Relaxed crystal structures

Li3NiCr2O6 (P-1), relaxed in r2SCAN+U:
{"group": "P-1", "cell": {"a": 2.883, "b": 5.824, "c": 6.491, "alpha": 76.43, "beta": 77.41, "gamma": 88.9}, "sites": [["Li", "1a", 0, 0, 0], ["Li", "2i", 0.3436, 0.6682, 0.3242], ["Ni", "1c", 0, 0.5, 0], ["Cr", "2i", 0.3332, 0.1693, 0.3319], ["O", "2i", 0.1638, 0.0706, 0.6566], ["O", "2i", 0.1756, 0.5964, 0.6772], ["O", "2i", 0.4615, 0.261, 0.0131]]}

LiNiCrO3 (C2/m), relaxed in r2SCAN+U:
{"group": "C2/m", "cell": {"a": 5.1, "b": 8.699, "c": 5.106, "beta": 110.12}, "sites": [["Cr", "4g", 0, 0.168, 0], ["Ni", "2b", 0, 0.5, 0], ["Ni", "2c", 0, 0, 0.5], ["Li", "4h", 0, 0.3356, 0.5], ["O", "4i", 0.2312, 0, 0.2368], ["O", "8j", 0.2559, 0.331, 0.2332]]}

LiGaO2 (Cmc21), no spin, relaxed in r2SCAN+U:
{"group": "Cmc2_1", "cell": {"a": 2.877, "b": 5.088, "c": 9.85}, "sites": [["Li", "4a", 0, 0.2441, 0], ["Ga", "4a", 0, 0.1092, 0.2591], ["O", "4a", 0, 0.2182, 0.6519], ["O", "4a", 0, 0.446, 0.3714]]}
